Relaxed structures: Fm-3m Ni(100) on R-3m NiCl2(0001)

5 cells of Ni(100) on 3 of NiCl2(0001), with [001] along [2-1-10]; the film is strained by +3.2% and −0.7% in the plane and −1.4% along its normal. The learned potential PET-MAD placed the film on the substrate, for up to three pairs of terminations. DFT then relaxed up to 6 Å on each side of the interface, with the rest of the substrate held and the rest of the film rigid, and the same atoms of each slab alone.

The interface (Cl24Ni47), relaxed in r2SCAN+rVV10:
71
Lattice="3.4459 0 0 -1.723 8.9528 0 0 0 46.08" pbc="T T F"
Cl 0 1.99 6.71
Cl 1.723 4.974 6.71
Cl 0 7.958 6.71
Ni 0 0 8.029
Ni 1.723 2.984 8.029
Ni 0 5.968 8.029
Cl 1.723 0.995 9.348
Cl 0 3.979 9.348
Cl 1.723 6.963 9.348
Cl 0 0 12.409
Cl 1.723 2.984 12.409
Cl 0 5.968 12.409
Ni 1.723 0.995 13.728
Ni 0 3.979 13.728
Ni 1.723 6.963 13.728
Cl 0 1.99 15.047
Cl 1.723 4.974 15.047
Cl 0 7.958 15.047
Cl 1.723 0.995 18.107
Cl 0 3.979 18.107
Cl 1.723 6.963 18.107
Ni 0 1.99 19.426
Ni 1.723 4.974 19.426
Ni 0 7.958 19.426
Cl 0 0 20.745
Cl 1.723 2.984 20.745
Cl 0 5.968 20.745
Cl 0.048 1.975 24.024
Cl 1.677 4.975 24.015
Cl 0.039 7.952 24.036
Ni 1.743 2.98 25.28
Ni -0.021 5.961 25.286
Ni -1.676 8.947 25.296
Cl 1.829 0.991 26.746
Cl -0.091 3.99 26.704
Cl 1.805 6.966 26.76
Ni 2.701 0.521 28.943
Ni -0.691 4.088 28.909
Ni 1.004 2.3 29.014
Ni 1.012 5.882 28.987
Ni -0.736 7.668 28.955
Ni 0.968 0.5 30.633
Ni 1.043 4.097 30.628
Ni -0.696 5.873 30.642
Ni 0.976 7.683 30.633
Ni 2.738 2.309 30.651
Ni 2.717 0.509 32.356
Ni 1.011 2.302 32.354
Ni -0.703 4.093 32.356
Ni 1.017 5.883 32.353
Ni -0.726 7.673 32.354
Ni 1.008 0.511 34.063
Ni 2.731 2.302 34.063
Ni 1.008 4.092 34.063
Ni -0.715 5.883 34.063
Ni 1.008 7.673 34.063
Ni 2.731 0.511 35.773
Ni 1.008 2.302 35.773
Ni -0.715 4.092 35.773
Ni 1.008 5.883 35.773
Ni -0.715 7.673 35.773
Ni 1.008 0.511 37.483
Ni 2.731 2.302 37.483
Ni 1.008 4.092 37.483
Ni -0.715 5.883 37.483
Ni 1.008 7.673 37.483
Ni 2.731 0.511 39.193
Ni 1.008 2.302 39.193
Ni -0.715 4.092 39.193
Ni 1.008 5.883 39.193
Ni -0.715 7.673 39.193

The strained slab of Fm-3m Ni(100) alone (Ni35), relaxed in r2SCAN+rVV10:
35
Lattice="3.4459 0 0 -1.723 8.9528 0 0 0 24" pbc="T T F"
Ni 2.741 0.509 6.917
Ni 1.018 2.3 6.917
Ni -0.705 4.09 6.917
Ni 1.018 5.881 6.917
Ni -0.705 7.672 6.917
Ni 1.018 0.509 8.563
Ni 2.741 2.3 8.563
Ni 1.018 4.091 8.563
Ni -0.705 5.881 8.563
Ni 1.018 7.672 8.563
Ni 2.741 0.509 10.291
Ni 1.018 2.3 10.291
Ni -0.705 4.091 10.291
Ni 1.018 5.881 10.291
Ni -0.705 7.672 10.291
Ni 1.018 0.509 12
Ni 2.741 2.3 12
Ni 1.018 4.091 12
Ni -0.705 5.881 12
Ni 1.018 7.672 12
Ni 2.741 0.509 13.71
Ni 1.018 2.3 13.71
Ni -0.705 4.091 13.71
Ni 1.018 5.881 13.71
Ni -0.705 7.672 13.71
Ni 1.018 0.509 15.42
Ni 2.741 2.3 15.42
Ni 1.018 4.091 15.42
Ni -0.705 5.881 15.42
Ni 1.018 7.672 15.42
Ni 2.741 0.509 17.13
Ni 1.018 2.3 17.13
Ni -0.705 4.091 17.13
Ni 1.018 5.881 17.13
Ni -0.705 7.672 17.13
